Relaxed point defects in WFeBa2O8 (I-4)

Each is one defect in a periodic cell, named by the atoms that it adds and removes. Nearby atoms may have rearranged, and its site needn't be the most stable one. Unless it was free, the lattice is the bulk crystal's, which may come from another functional.

One O vacancy (Ba12Fe6O47W6), relaxed in r2SCAN:
71
Lattice="2.749 -8.247 6.4718 -2.749 8.247 6.4718 -16.494 16.494 0" pbc="T T T"
O -4.39 3.378 2.214
O -6.814 7.628 2.287
O -9.884 8.852 2.27
O -12.258 13.118 2.255
O -15.316 14.318 2.307
O -1.396 2.219 2.352
Ba -2.83 5.441 3.217
Ba -8.284 10.968 3.23
Fe -11.07 13.689 3.237
Fe -16.62 19.249 3.244
Fe -5.593 8.151 3.251
O 0.503 -4.012 4.138
O -5.072 6.863 4.145
O -10.475 6.991 4.109
O -10.489 12.447 4.139
O -16.007 18.001 4.119
O -0.641 -1.564 4.172
O -6.173 9.339 4.222
O -11.658 9.419 4.186
O -11.693 14.858 4.2
O -17.152 20.454 4.231
O -7.815 6.786 5.446
O -2.247 1.407 5.478
O -3.563 4.081 5.479
O -8.875 9.598 5.48
O -13.238 12.35 5.478
O -14.413 15.087 5.455
O -18.707 23.324 5.5
O -13.231 17.808 5.573
W -8.29 8.202 6.416
W -13.822 13.729 6.441
W -8.29 13.743 6.438
Ba -11.031 16.452 6.439
Ba -0.065 -0.004 6.457
W -2.859 2.761 6.455
W -2.771 8.217 6.466
Ba -11.047 10.987 6.474
Ba -5.569 10.983 6.471
W -13.786 19.209 6.507
Ba -16.499 21.979 6.46
Ba -5.571 5.589 6.569
O -6.857 8.703 7.342
O -1.443 -2.146 7.426
O -6.905 3.334 7.447
O -1.493 3.378 7.416
O -12.4 8.824 7.43
O -15.191 13.158 7.42
O -9.692 13.201 7.388
O -12.466 14.323 7.432
O -4.155 2.106 7.478
O -9.628 7.695 7.471
O -4.114 7.652 7.485
O -15.207 18.695 7.45
O -4.025 4.915 8.748
O -12.716 11.606 8.725
O -1.6 0.496 8.834
O -7.093 6.067 8.812
O -15.061 15.915 8.755
O -9.858 10.759 8.996
Fe -8.276 10.722 9.463
Ba -11.08 13.657 9.628
Fe -2.801 5.483 9.693
Ba -5.558 8.249 9.71
Ba -11.023 8.293 9.714
Fe -13.827 16.477 9.683
Ba -16.581 19.216 9.701
O -7.812 9.578 10.555
O -4.964 4.119 11.941
O -6.114 6.853 11.915
O -11.536 12.286 11.902
O -0.647 1.311 11.952
